Relaxed structures: amorphous Ni67P25Co8

A learned potential made each cell by melting and quenching, and DFT then relaxed it at 0 K.

A cell of the glass, with its volume free (Co8Ni65P24), relaxed in r2SCAN:
97
Lattice="10.1784 0 0 0 10.1784 0 0 0 10.1784" pbc="T T T"
Ni 4.725 2.257 0.003
Ni 2.235 8.188 0.032
P 3.299 3.949 0.099
Ni 1.817 5.74 0.356
Ni 5.218 8.094 0.436
Co 8.314 6.227 0.55
Ni 8.163 8.882 0.52
P 0.135 7.205 0.573
Ni 8.382 1.033 1.133
Ni 5.927 5.72 1.061
Ni 7.77 3.88 1.296
P 3.58 6.975 1.26
Ni 0.339 9.365 1.294
P 4.59 0.602 1.532
Ni 2.409 0.879 1.542
Ni 1.752 3.351 1.59
P 9.718 3.042 1.679
P 7.041 7.514 1.754
Ni 6.336 1.924 2.043
Ni 3.796 4.979 2.015
Ni 9.993 5.258 2.065
Co 6.335 9.548 2.194
Ni 1.567 7.263 2.294
Ni 3.507 8.941 2.271
Ni 4.029 2.613 2.457
P 5.852 4.069 2.532
Ni 0.255 1.219 2.594
Ni 9.159 7.589 2.603
Ni 5.217 7.223 2.922
Ni 7.5 5.712 3.017
Ni 8.484 9.953 3.185
Ni 8.374 2.415 3.545
P 0.266 9.234 3.495
Ni 0.452 3.463 3.715
P 1.253 5.522 3.663
Ni 4.561 0.487 3.783
Ni 2.189 1.773 3.872
P 6.837 0.818 4.029
Co 2.823 3.982 4.034
Ni 3.226 6.413 4.086
Ni 5.903 2.773 4.341
Ni 5.449 5.19 4.342
P 4.117 8.482 4.37
Ni 2.181 9.626 4.371
Ni 6.359 8.869 4.55
Ni 0.836 7.472 4.58
Ni 9.385 5.638 4.748
P 7.121 6.662 4.94
Co 10.172 1.061 5.053
Ni 8.724 8.3 5.187
P 9.372 3.396 5.417
Ni 3.81 2.222 5.525
Ni 7.429 4.419 5.672
Ni 1.622 5.515 5.924
Ni 5.17 7.179 5.856
Ni 5.878 0.84 5.99
Ni 3.862 4.544 6.014
P 2.148 0.861 6.13
Ni 7.952 1.961 6.124
Ni 2.746 7.751 6.075
Ni 3.992 9.718 6.147
Ni 1.363 2.999 6.192
Co 0.639 9.12 6.37
P 5.71 3.264 6.463
P 8.819 10.167 6.545
P 0.051 6.951 6.612
Ni 7.964 6.604 6.936
Ni 6.931 8.965 6.987
Ni 9.725 4.691 7.169
Ni 5.772 5.359 7.373
P 3.628 6.164 7.354
Co 0.456 0.992 7.663
Ni 3.765 1.321 7.751
Ni 2.33 9.489 7.941
Co 6.145 1.93 8.124
Ni 1.762 7.041 8.127
P 5.313 10.005 8.061
Ni 4.273 3.597 8.215
Ni 4.363 8.059 8.228
P 0.545 3.07 8.307
Ni 2.086 4.592 8.337
Ni 8.461 2.964 8.447
Ni 8.28 0.409 8.635
P 8.168 8.295 8.632
P 8.054 5.178 8.715
Co 9.655 6.664 8.738
Ni 0.081 8.992 8.996
Ni 6.572 6.9 9.061
Ni 2.313 2.241 9.372
Ni 6.322 4.159 9.437
Ni 4.16 5.851 9.509
P 1.588 0.156 9.833
Ni 3.822 10.063 9.802
Ni 9.929 4.329 9.934
P 7.123 2.205 10.04
Ni 6.232 0.208 10.077
Ni 0.078 1.732 10.086

A cell of the glass, with its volume free (Co8Ni69P26), relaxed in r2SCAN:
103
Lattice="10.3817 0 0 0 10.3817 0 0 0 10.3817" pbc="T T T"
Co 3.671 9.516 0.086
Ni 7.524 5.687 0.194
Ni 9.363 1.939 0.296
Ni 5.206 1.222 0.543
P 5.007 3.349 0.538
Ni 9.614 4.298 0.591
Ni 3.445 4.816 0.628
P 5.712 6.895 0.615
P 1.92 8.077 0.586
Ni 7.173 3.206 0.818
P 9.887 10.321 0.787
Ni 1.671 0.181 1.118
P 1.475 4.226 1.112
Ni 8.359 8.793 1.145
Ni 7.465 0.699 1.197
Co 5.756 8.982 1.219
Ni 3.032 2.338 1.281
Ni 9.518 6.574 1.528
Ni 5.656 4.977 1.832
Ni 1.938 6.399 1.951
Co 0.657 2.38 2.173
P 7.929 4.909 2.227
Ni 0.357 8.771 2.243
Ni 4.104 0.289 2.369
Ni 4.404 6.961 2.447
Co 7.024 6.978 2.424
Ni 2.791 8.727 2.544
Ni 5.436 2.585 2.647
Ni 8.686 2.897 2.743
Ni 9.331 0.508 2.84
Ni 0.348 4.837 2.8
P 8.842 8.014 3.097
Ni 2.667 4.039 3.155
P 7.2 1.346 3.266
Ni 7.135 9.443 3.277
P 4.974 8.87 3.399
Ni 1.449 0.444 3.561
P 3.342 1.853 3.591
P 4.291 5.246 3.837
Ni 0.104 6.941 4.017
Ni 6.435 5.074 4.115
P 10.32 3.283 4.219
Ni 8.866 4.969 4.198
Ni 2.542 6.724 4.242
P 1.531 8.709 4.339
Ni 5.401 1.051 4.537
Ni 9.701 9.244 4.726
Ni 3.475 10.002 4.67
Ni 7.752 7.19 4.816
Ni 4.427 3.315 4.914
Ni 1.83 2.579 5.006
Ni 7.165 2.9 4.984
Ni 4.997 6.96 4.955
Ni 7.768 0.464 5.227
Ni 10.048 1.405 5.18
Ni 0.952 4.994 5.248
Ni 5.872 9.135 5.39
P 7.67 5.167 5.986
Ni 3.254 5.258 6.033
Ni 1.383 10.095 6.095
Ni 9.298 3.614 6.246
P 8.006 8.837 6.172
Ni 1.048 7.615 6.258
Ni 3.369 8.324 6.321
Ni 9.534 6.174 6.416
Ni 5.663 4.927 6.619
Ni 3.223 1.551 6.692
P 4.565 10.215 6.7
Ni 5.721 2.061 6.841
P 7.927 1.849 6.853
P 0.916 1.655 6.998
Ni 6.655 7.283 7.018
Ni 9.389 10.351 7.104
P 4.099 3.508 7.217
P 4.459 6.743 7.211
Ni 1.829 3.573 7.392
P 1.313 5.745 7.41
Ni 6.757 10.033 7.55
P 0.597 9.002 7.95
Ni 8.966 8.018 7.976
Ni 2.684 9.907 8.111
Ni 9.569 2.231 8.248
Ni 7.847 5.505 8.177
Ni 10.135 4.663 8.481
Ni 3.254 5.287 8.528
Co 2.22 7.575 8.495
Ni 4.812 8.544 8.453
Ni 4.727 0.707 8.675
Ni 5.918 3.802 8.94
Ni 7.171 1.693 8.987
Ni 5.578 6.149 8.967
Co 0.61 0.483 9.165
Ni 3.634 2.908 9.247
P 8.207 3.641 9.317
Ni 8.568 10.083 9.419
Co 7.093 7.995 9.55
P 9.347 6.519 9.631
P 2.684 1.033 9.765
Ni 1.199 2.859 9.836
P 6.374 10.089 9.796
Co 0.046 8.416 9.992
Ni 1.121 5.964 10.086
Ni 3.687 7.049 10.314

A cell of the glass, with its volume free (Co8Ni65P24), relaxed in r2SCAN:
97
Lattice="10.1604 0 0 0 10.1604 0 0 0 10.1604" pbc="T T T"
Ni 4.846 9.441 0.04
P 8.784 7.884 0.183
Ni 0.817 8.149 0.226
Ni 4.388 1.607 0.346
Ni 9.962 3.342 0.261
Co 9.498 5.832 0.65
P 6.71 0.847 0.809
P 7.94 4.222 0.818
Ni 0.402 1.062 0.879
Ni 6.928 8.748 0.952
P 2.767 6.639 1.137
Ni 5.762 4.746 1.225
Ni 4.974 7.064 1.226
Ni 8.372 2.162 1.597
Ni 1.469 4.959 1.707
P 1.47 2.772 1.839
Ni 3.601 3.482 1.85
Ni 3.249 8.734 1.904
Ni 2.751 1.002 1.964
Ni 9.321 8.985 2.036
P 1.227 9.535 2.03
Ni 5.109 0.168 2.195
Ni 6.027 2.452 2.32
Ni 7.839 6.888 2.294
Ni 1.207 7.307 2.517
Ni 7.504 0.283 2.811
P 9.671 5.73 2.855
Ni 9.936 3.566 2.975
Ni 7.517 4.428 3.013
P 5.797 6.028 3.043
Ni 3.453 6.036 3.105
Ni 0.645 1.209 3.255
Ni 5.706 8.219 3.302
Ni 4.135 1.899 3.765
Ni 4.912 4.21 3.785
P 3.76 9.972 3.838
Co 2.206 3.329 3.939
P 7.77 8.634 3.917
Ni 8.197 2.22 4.219
Co 9.57 7.455 4.241
Ni 1.713 9.047 4.208
Ni 1.14 5.552 4.301
Ni 9.353 10.041 4.446
P 6.076 2.506 4.532
Ni 5.917 0.314 4.625
Co 7.405 6.46 4.717
P 2.613 7.032 4.928
Ni 9.124 4.648 5.024
Ni 4.976 6.428 5.107
Ni 2.374 1.06 5.287
Ni 0.249 2.406 5.3
Ni 4.017 8.625 5.415
Ni 3.094 4.963 5.519
Ni 6.677 4.34 5.635
Ni 6.38 8.383 5.692
Ni 4.396 3.038 5.982
P 0.686 10.02 6.031
P 9.202 6.486 6.224
Ni 0.943 7.742 6.213
P 2.034 3.19 6.27
Ni 8.706 8.581 6.407
Ni 4.502 0.675 6.493
P 8.607 3.019 6.457
Co 6.731 1.959 6.563
Ni 9.012 0.869 6.76
P 4.918 5.1 6.872
Ni 0.983 5.367 6.905
P 7.001 10.008 6.896
Ni 3.295 6.833 7.137
Ni 6.634 6.501 7.232
Ni 2.587 9.394 7.224
Co 8.608 4.885 7.527
Ni 5.111 8.768 7.73
Ni 2.308 1.63 7.814
Co 0.351 3.127 7.765
Ni 3.125 4.238 7.94
Ni 6.482 4.029 8.028
Ni 4.724 2.427 8.244
Co 0.225 9.474 8.154
P 1.628 7.78 8.332
Ni 9.653 7.004 8.44
P 3.988 0.398 8.579
Ni 7.58 8.525 8.57
Ni 8.353 2.349 8.669
Ni 6.368 0.726 8.794
P 0.247 1.319 8.925
P 0.09 4.878 8.952
Ni 4.851 5.665 9.049
Ni 1.921 5.839 9.412
P 5.777 7.595 9.403
Ni 3.411 7.738 9.535
Ni 7.346 6.063 9.711
Ni 2.249 10.118 9.797
Ni 2.191 3.007 9.923
P 4.296 3.753 9.941
Ni 8.612 0.152 10.007
Ni 6.475 2.869 10.077

A cell of the glass, with its volume free (Co8Ni69P26), relaxed in r2SCAN:
103
Lattice="10.3846 0 0 0 10.3846 0 0 0 10.3846" pbc="T T T"
Ni 8.404 0.325 0.035
P 3.747 3.659 0.111
Ni 1.946 0.55 0.209
P 9.597 4.805 0.201
Ni 4.68 1.684 0.502
Ni 8.727 2.759 0.666
Ni 2.228 5.162 0.739
Ni 9.141 7.048 0.716
Ni 3.992 9.703 0.712
P 10.348 1.291 0.864
Co 6.072 3.769 1.016
Co 6.381 6.388 1.043
P 5.842 8.692 1.049
Ni 10.262 9.426 0.969
P 6.859 1.619 1.212
P 0.94 7.388 1.245
Ni 4.01 7.351 1.423
Ni 2.574 2.624 1.558
Ni 8.128 4.833 1.79
Ni 7.979 8.99 1.995
Ni 4.148 4.801 2.105
Ni 0.181 5.469 2.119
Co 2.055 9.081 2.14
Co 0.19 3.007 2.426
Ni 5.958 0.058 2.519
Ni 3.474 0.62 2.532
Ni 8.81 0.925 2.477
P 8.045 6.85 2.588
Ni 1.065 0.753 2.651
P 1.978 4.275 2.839
Ni 4.93 2.589 2.904
Ni 7.38 2.861 3.038
Ni 10.091 7.832 2.965
Ni 2.145 6.616 3.098
Ni 6.091 7.799 3.088
P 4.349 6.546 3.454
Ni 6.092 5.028 3.636
Ni 3.729 8.666 3.762
Ni 2.746 2.426 4.032
Ni 8.843 5.435 4.044
P 7.696 9.947 4.02
P 9.286 3.272 4.123
P 1.431 8.515 4.317
Ni 9.997 9.871 4.307
P 4.329 0.28 4.451
Ni 3.458 4.777 4.491
Ni 0.559 1.882 4.704
Co 0.747 4.512 4.67
Ni 8.18 7.761 4.696
Ni 2.219 0.069 4.822
Ni 6.156 1.282 4.797
Ni 8.501 1.415 4.946
P 5.33 3.305 4.915
Co 0.256 6.825 5.093
Ni 5.891 9.202 5.085
Ni 7.513 3.74 5.404
P 7.166 5.932 5.436
Ni 5.27 6.865 5.397
Ni 2.82 7.221 5.541
Ni 3.964 1.523 6.23
P 10.051 0.642 6.263
Ni 2.079 3.21 6.276
P 2.538 5.304 6.433
Ni 8.37 9.51 6.361
Ni 9.82 3.039 6.508
Ni 9.067 5.479 6.471
Ni 0.664 9.037 6.519
Ni 4.332 4.04 6.67
Ni 6.2 2.49 6.95
P 9.395 7.614 6.894
P 4.652 8.474 6.961
Ni 1.648 0.946 7.088
Ni 5.968 10.286 7.237
Ni 6.627 5.127 7.38
Ni 0.937 6.415 7.363
Ni 6.743 7.773 7.385
Ni 8.349 1.285 7.502
Ni 4.313 6.296 7.639
Ni 2.626 8.152 7.747
P 8.03 3.469 7.771
P 1.017 2.874 8.125
P 4.968 1.484 8.422
Ni 9.954 4.456 8.481
P 7.769 9.841 8.505
Ni 3.663 10.177 8.506
Ni 2.448 4.62 8.582
P 1.431 9.802 8.633
Ni 8.696 6.583 8.667
Ni 5.156 3.649 8.868
Ni 9.804 8.802 8.905
Ni 0.013 1.058 9.013
Ni 2.959 2.203 8.997
P 6.412 6.417 9.146
Ni 6.954 2.132 9.385
P 2.85 6.661 9.351
Ni 4.782 8.043 9.366
Ni 7.554 4.575 9.657
Ni 0.635 6.35 9.733
Ni 5.986 10.293 9.782
Ni 7.411 8.271 9.94
Co 4.565 5.622 10.099
Co 2.112 8.468 10.181
Ni 0.756 3.187 10.291

A cell of the glass, with its volume free (Co8Ni65P24), relaxed in r2SCAN:
97
Lattice="10.1615 0 0 0 10.1615 0 0 0 10.1615" pbc="T T T"
Ni 7.183 9.164 0.015
Ni 6.945 1.516 0.132
Ni 7.55 4.217 0.077
Ni 5.128 4.545 0.133
Ni 6.59 6.629 0.119
Ni 2.823 5.37 0.232
P 4.859 2.252 0.482
P 8.663 6.051 0.627
Ni 9.364 8.14 0.632
Co 4.245 7.237 0.684
Ni 4.952 10.116 0.745
Ni 2.708 1.133 0.874
Ni 1.811 7.448 1.043
Ni 9.794 4.193 1.388
Ni 0.912 9.67 1.392
Ni 0.36 1.815 1.505
P 8.277 2.567 1.462
Co 2.142 3.516 1.755
P 3.077 9.167 1.764
Co 8.507 0.36 1.866
Ni 6.242 3.279 2.036
P 5.68 6.295 2.147
Ni 7.55 7.642 2.178
P 6.545 9.633 2.222
P 2.087 5.693 2.303
Ni 10.126 6.44 2.332
Ni 7.787 5.159 2.443
Ni 4.119 2.134 2.545
Ni 4.144 4.775 2.545
P 9.557 8.631 2.778
Ni 3.578 7.397 2.988
Ni 4.631 9.765 3.2
Ni 2.385 0.482 3.271
P 1.288 2.303 3.394
Ni 9.176 2.638 3.473
Ni 6.476 1.312 3.622
Ni 0.741 4.413 3.615
Ni 1.304 8.311 3.736
Ni 10.108 0.351 3.927
Co 5.818 7.732 3.916
Co 7.827 9.351 4.029
P 5.198 3.26 4.119
Ni 6.03 5.279 4.095
P 8.913 4.882 4.293
Ni 8.947 7.077 4.337
Ni 2.295 5.985 4.436
Ni 2.933 3.532 4.512
Ni 4.208 1.434 4.877
Ni 7.38 3.402 4.879
P 8.229 1.181 4.967
P 3.863 7.311 5.228
Ni 3.156 9.356 5.18
Ni 1.653 1.457 5.462
P 7.345 7.818 5.598
P 0.93 9.453 5.632
Ni 5.616 9.472 5.552
Ni 0.371 5.362 5.88
Ni 9.497 2.716 6.113
Ni 6.285 1.639 6.248
P 1.495 3.533 6.204
Ni 5.424 4.059 6.229
Co 7.984 5.67 6.196
Ni 5.637 6.583 6.2
Ni 1.809 7.561 6.281
Ni 3.397 5.556 6.544
Ni 7.777 9.812 6.49
Ni 9.517 8.026 6.601
P 4.268 0.546 6.812
Ni 3.398 2.704 7.008
P 7.447 3.464 7.121
Ni 9.975 0.366 7.17
Ni 4.148 8.48 7.369
Ni 2.2 9.967 7.42
P 0.461 6.486 7.755
Ni 6.764 7.914 7.854
Ni 8.01 1.615 8.031
Co 9.243 4.473 8.04
Ni 1.05 2.254 8.118
Ni 1.722 4.648 8.062
Ni 6.007 0.131 8.223
P 4.292 4.425 8.173
Ni 6.705 5.19 8.191
P 8.58 9.114 8.411
Ni 5.691 2.747 8.524
Ni 4.738 6.461 8.578
Ni 2.444 6.986 8.592
Ni 8.659 6.817 8.714
Ni 3.839 0.988 8.861
Ni 0.586 8.544 8.858
P 5.213 8.518 9.336
P 1.43 0.48 9.365
Ni 3.155 3.134 9.547
Ni 9.328 2.69 9.657
Ni 2.976 9.035 9.703
Ni 9.44 0.361 9.764
Co 0.489 5.891 9.877
P 1.078 3.691 9.964

A cell of the glass, with its volume free (Co8Ni69P26), relaxed in r2SCAN:
103
Lattice="10.3988 0 0 0 10.3988 0 0 0 10.3988" pbc="T T T"
Ni 6.18 0.392 0.11
P 7.155 3.931 0.055
Co 1.225 5.13 0.221
P 9.909 6.628 0.26
P 5.849 7.068 0.283
P 1.488 1.146 0.377
Ni 7.752 6.087 0.437
Ni 7.292 8.676 0.49
Ni 3.685 0.924 0.576
Ni 8.03 2.015 0.577
Ni 5.452 2.677 0.561
Ni 4.782 8.888 0.894
Ni 10.344 2.525 1.307
Ni 0.228 10.12 1.349
Ni 4.099 6.519 1.387
Ni 0.932 7.839 1.427
Co 3.52 4.093 1.585
Ni 5.882 4.838 1.767
P 2.934 8.367 1.942
Ni 8.975 7.831 1.96
P 1.326 4.071 2.072
Ni 8.206 4.134 2.098
Ni 8.282 10.342 2.063
Ni 10.184 5.633 2.207
Ni 2.097 1.916 2.385
P 4.306 2.02 2.363
Ni 6.381 7.243 2.505
P 6.268 9.488 2.493
Ni 2.169 6.115 2.614
P 8.561 2.083 2.712
Ni 6.345 1.284 2.832
Ni 4.123 10.203 2.82
P 9.876 9.348 3.305
Co 10.363 1.072 3.547
Ni 1.737 9.594 3.499
Ni 10.204 3.632 3.683
Ni 4.445 5.708 3.722
Co 8.392 6.122 3.656
Ni 5.191 3.321 3.823
P 6.577 5.027 3.787
Ni 2.634 3.963 3.892
Ni 0.367 7.506 3.943
Ni 3.638 8.05 4.041
Ni 7.797 8.682 3.993
Co 3.465 1.548 4.447
Ni 7.807 3.252 4.43
Ni 8.193 0.766 4.537
P 1.407 2.3 4.63
P 10.234 5.597 4.776
Ni 5.646 9.847 4.764
Ni 2.148 6.223 4.979
P 3.373 9.909 5.128
Ni 6.372 6.839 5.15
Ni 9.815 9.509 5.54
P 4.239 6.689 5.643
Ni 1.501 0.543 5.845
Co 6.349 1.644 5.809
Ni 9.849 2.192 5.83
P 4.476 2.804 5.835
Ni 1.053 4.109 5.82
Ni 8.832 7.185 5.791
P 7.469 9.668 5.934
Co 6.211 4.314 5.961
Ni 1.737 8.496 6.046
Ni 3.546 4.668 6.165
Co 8.967 4.748 6.46
P 7.788 2.905 6.715
Ni 4.425 8.653 6.666
Ni 4.251 0.82 6.832
Ni 0.616 6.192 6.867
Ni 2.469 2.577 7.033
P 7.329 6.475 7.212
Ni 2.91 6.758 7.349
P 10.255 8.087 7.293
Ni 8.712 0.606 7.362
Ni 5.27 6.011 7.452
P 0.547 1.477 7.648
Ni 8.224 8.633 7.709
Ni 6.348 10.226 7.712
Ni 4.936 3.353 7.87
Ni 0.763 9.764 8.121
Ni 9.272 2.831 8.234
Ni 2.13 4.705 8.164
P 2.713 8.783 8.205
Ni 7.283 4.548 8.327
P 0 4.637 8.274
Ni 9.155 6.455 8.563
Ni 6.928 2.08 8.715
Ni 6.193 7.895 8.71
Ni 2.506 0.93 8.797
P 4.791 1.486 9.045
Ni 4.419 9.735 9.008
Ni 1.194 7.334 9.165
Ni 1.014 2.861 9.365
Ni 3.927 7.309 9.426
P 7.962 10.239 9.408
Ni 9.873 0.908 9.664
Ni 3.389 3.181 9.662
Ni 5.335 5.112 9.779
Ni 9.615 8.744 9.893
P 3.193 5.369 9.962
Ni 9.317 4.321 10.166
Ni 2.24 9.374 10.39
